Relaxed structures from a DFT study of the gas-phase reaction Si(CH3)3(NHSi(CH3)3) + Si(OH)2(OSiH3)2 → Si(CH3)3(OSi(OH)(OSiH3)2) + Si(CH3)3(NH2); second reactant: a molecular model of a geminal silanol, surface modeled: silica

They can include metastable forms and fragments. Learned potentials proposed many of the starting structures.

A free molecule (3 C, 16 H, 4 O and 4 Si atoms, singlet), relaxed in ωB97X-D3(BJ):
27
pbc="F F F"
C -1.225 -1.337 2.142
H -1.988 -1.708 1.439
H -1.029 -2.13 2.882
H -1.647 -0.471 2.676
Si 0.334 -0.867 1.241
C 1.621 -0.193 2.405
H 2.51 0.132 1.842
H 1.935 -0.955 3.136
H 1.232 0.675 2.962
C 1.01 -2.305 0.264
H 1.29 -3.135 0.933
H 1.907 -2.004 -0.299
H 0.264 -2.683 -0.453
O -0.083 0.344 0.175
Si 0.52 0.902 -1.212
O 2.15 0.844 -1.123
H 2.648 1.016 -1.927
O 0.027 0.004 -2.477
Si -1.415 -0.648 -2.912
H -1.73 -1.814 -2.047
H -2.5 0.359 -2.776
H -1.315 -1.092 -4.323
O -0.017 2.422 -1.422
Si -0.921 3.426 -0.485
H -0.286 3.614 0.844
H -1.007 4.733 -1.181
H -2.286 2.872 -0.301

The products' complex (6 C, 27 H, 1 N, 4 O and 5 Si atoms, singlet), relaxed in ωB97X-D3(BJ):
43
pbc="F F F"
C 1.384 1.538 1.459
H 0.304 1.569 1.252
H 1.907 1.507 0.491
H 1.658 2.477 1.966
Si 1.826 0.078 2.53
C 3.669 -0.049 2.791
H 3.931 -0.938 3.387
H 4.05 0.835 3.329
H 4.197 -0.116 1.827
C 0.956 0.23 4.182
H 1.189 -0.626 4.837
H 1.263 1.149 4.708
H -0.138 0.266 4.052
N 1.347 -1.377 1.668
H 1.611 -2.256 2.095
Si -2.186 0.09 -0.399
C -2.625 -0.106 1.403
H -2.516 -1.155 1.725
H -3.667 0.197 1.594
H -1.973 0.516 2.037
C -2.3 1.876 -0.921
H -1.57 2.496 -0.377
H -2.1 1.986 -1.998
H -3.307 2.276 -0.723
C -3.266 -0.978 -1.48
H -4.327 -0.697 -1.39
H -3.17 -2.041 -1.207
H -2.977 -0.872 -2.538
O 1.874 -1.104 -1.07
H 1.86 -1.257 -0.094
Si 0.558 -0.376 -1.66
O -0.622 -0.433 -0.544
H 0.372 -1.421 1.393
O 0.841 1.172 -2.077
Si 0.785 2.005 -3.488
H -0.572 1.925 -4.091
H 1.097 3.424 -3.186
H 1.776 1.475 -4.457
O 0.071 -1.116 -3.033
Si -0.226 -2.686 -3.409
H 0.962 -3.298 -4.053
H -1.373 -2.73 -4.351
H -0.573 -3.454 -2.184

The reactants' complex (6 C, 27 H, 1 N, 4 O and 5 Si atoms, singlet), relaxed in ωB97X-D3(BJ):
43
pbc="F F F"
C -2.137 2.181 1.088
H -3.185 2.516 1.142
H -1.694 2.598 0.17
H -1.607 2.612 1.952
Si -2.066 0.314 1.082
C -2.986 -0.378 -0.388
H -2.616 0.061 -1.328
H -2.852 -1.47 -0.455
H -4.067 -0.174 -0.314
C -2.827 -0.35 2.658
H -2.771 -1.45 2.688
H -2.311 0.038 3.55
H -3.89 -0.067 2.731
N -0.393 -0.167 0.93
H -0.294 -1.162 0.743
Si 1.004 0.49 1.753
C 1.515 2.095 0.946
H 2.432 2.484 1.419
H 1.721 1.949 -0.126
H 0.736 2.867 1.04
C 0.652 0.799 3.566
H 0.352 -0.131 4.076
H -0.155 1.536 3.704
H 1.549 1.19 4.072
C 2.366 -0.777 1.575
H 2.095 -1.726 2.066
H 2.572 -0.991 0.515
H 3.299 -0.415 2.034
O 0.248 0.072 -1.783
H -0.004 0.153 -0.83
Si 0.835 -1.375 -2.211
O 0.31 -2.482 -1.115
H 0.709 -3.355 -1.157
O 2.463 -1.411 -2.227
Si 3.622 -0.297 -2.568
H 3.263 0.471 -3.787
H 4.899 -1.019 -2.788
H 3.779 0.641 -1.427
O 0.321 -1.719 -3.713
Si -0.938 -1.156 -4.61
H -0.658 0.22 -5.09
H -1.099 -2.063 -5.773
H -2.19 -1.154 -3.81
